Relaxed structures: Al0.3125Ga0.6875As0.9375Sb0.0625/AlAs on In0.375Ga0.625As(001)

Each layer is strained to the substrate's lattice, and an alloy is one quasirandom cell.

Bulk Al0.3125Ga0.6875As0.9375Sb0.0625, strained in its (001) plane (5 Al, 15 As, 11 Ga and 1 Sb atoms), relaxed in r2SCAN+rVV10:
32
Lattice="8.2222 0 0 0 8.2222 0 0 0 11.125" pbc="T T T"
Al 0.001 0.014 0.675
Al 4.111 0.001 0.692
Ga 0 4.092 0.672
Al 4.11 4.11 0.689
As 2.042 0.021 2.055
As 6.182 0.014 2.056
As 2.041 4.094 2.058
As 6.181 4.1 2.06
Al 1.951 6.169 3.39
Ga 6.256 6.168 3.414
Ga 2.049 2.057 3.479
Ga 6.174 2.057 3.476
As 0 2.056 4.869
As 4.112 2.056 4.867
As 0.002 6.167 4.873
Sb 4.107 6.165 4.866
Ga 8.221 0.008 6.261
Ga 4.115 0.088 6.328
Ga 4.115 4.022 6.328
Ga 8.221 4.104 6.261
As 2.043 0.018 7.673
As 6.182 0.015 7.678
As 2.044 4.094 7.672
As 6.181 4.095 7.676
Ga 2.056 6.165 9.04
Al 6.166 6.164 9.043
Ga 2.04 2.057 9.063
Ga 6.183 2.057 9.058
As 4.114 2.055 10.435
As 8.22 2.053 10.433
As -0.001 6.166 10.43
As 4.113 6.167 10.433

A superlattice of the two layers (33 Al, 46 As, 15 Ga and 2 Sb atoms), relaxed in r2SCAN:
96
Lattice="8.2222 0 0 0 8.2222 0 0 0 33.2384" pbc="T T T"
Al 4.112 0.003 0.699
Al 8.221 0.025 0.661
Al 4.111 4.108 0.695
Ga 8.221 4.079 0.658
As 2.035 0.023 2.048
As 6.187 0.019 2.05
As 2.037 4.092 2.053
As 6.186 4.095 2.054
Al 1.948 6.169 3.381
Ga 6.263 6.168 3.402
Ga 2.048 2.057 3.473
Ga 6.174 2.056 3.472
As 0 2.055 4.864
As 4.111 2.055 4.862
As 0.004 6.168 4.867
Sb 4.109 6.164 4.853
Ga 8.221 0.008 6.257
Ga 4.115 0.085 6.323
Ga 4.115 4.022 6.324
Ga 8.221 4.103 6.256
As 2.044 0.016 7.668
As 6.181 0.015 7.673
As 2.044 4.095 7.667
As 6.18 4.095 7.671
Ga 2.055 6.165 9.037
Al 6.165 6.165 9.036
Ga 2.044 2.057 9.057
Ga 6.18 2.057 9.054
As 4.114 2.055 10.431
As 8.221 2.052 10.423
As 4.113 6.167 10.427
As 8.22 6.168 10.421
Al 0.002 0.015 11.79
Al 4.11 0 11.809
Ga 0 4.093 11.785
Al 4.109 4.111 11.805
As 2.041 0.019 13.169
As 6.182 0.015 13.167
As 2.041 4.097 13.172
As 6.181 4.1 13.17
Al 1.955 6.169 14.508
Ga 6.253 6.168 14.525
Ga 2.048 2.058 14.59
Ga 6.175 2.057 14.587
As -0.001 2.056 15.987
As 4.112 2.056 15.983
As 0.003 6.168 15.99
Sb 4.109 6.165 15.991
Al 8.221 0.007 17.371
Al 8.221 4.105 17.37
Al 4.114 0.101 17.46
Al 4.114 4.009 17.462
As 2.033 0.02 18.791
As 6.19 0.022 18.794
As 2.033 4.091 18.791
As 6.191 4.09 18.794
Al 2.054 6.167 20.148
Al 6.169 6.167 20.148
Al 2.03 2.056 20.188
Al 6.193 2.056 20.19
As 4.111 2.056 21.533
As 0 6.167 21.532
As 4.111 6.167 21.524
As 0.001 2.056 21.583
Al 0 4.122 22.927
Al 4.111 4.113 22.909
Al 0 8.212 22.927
Al 4.111 8.221 22.909
As 2.06 4.115 24.293
As 6.162 4.115 24.293
As 2.06 8.219 24.293
As 6.162 8.219 24.293
Al 2.056 2.056 25.666
Al 6.166 2.056 25.666
Al 2.058 6.167 25.67
Al 6.164 6.167 25.67
As 0 2.056 27.043
As 4.111 2.055 27.043
As 0 6.167 27.043
As 4.111 6.167 27.043
Al 0 -0.001 28.42
Al 0 4.112 28.42
Al 4.111 4.114 28.415
Al 4.111 8.219 28.416
As 2.059 4.115 29.792
As 6.162 4.116 29.791
As 2.058 8.218 29.794
As 6.163 8.217 29.793
Al 2.067 2.057 31.159
Al 6.155 2.057 31.157
Al 2.057 6.165 31.177
Al 6.165 6.165 31.177
As 8.221 2.05 32.498
As -0.001 6.167 32.549
As 4.113 2.055 32.553
As 4.111 6.167 32.561
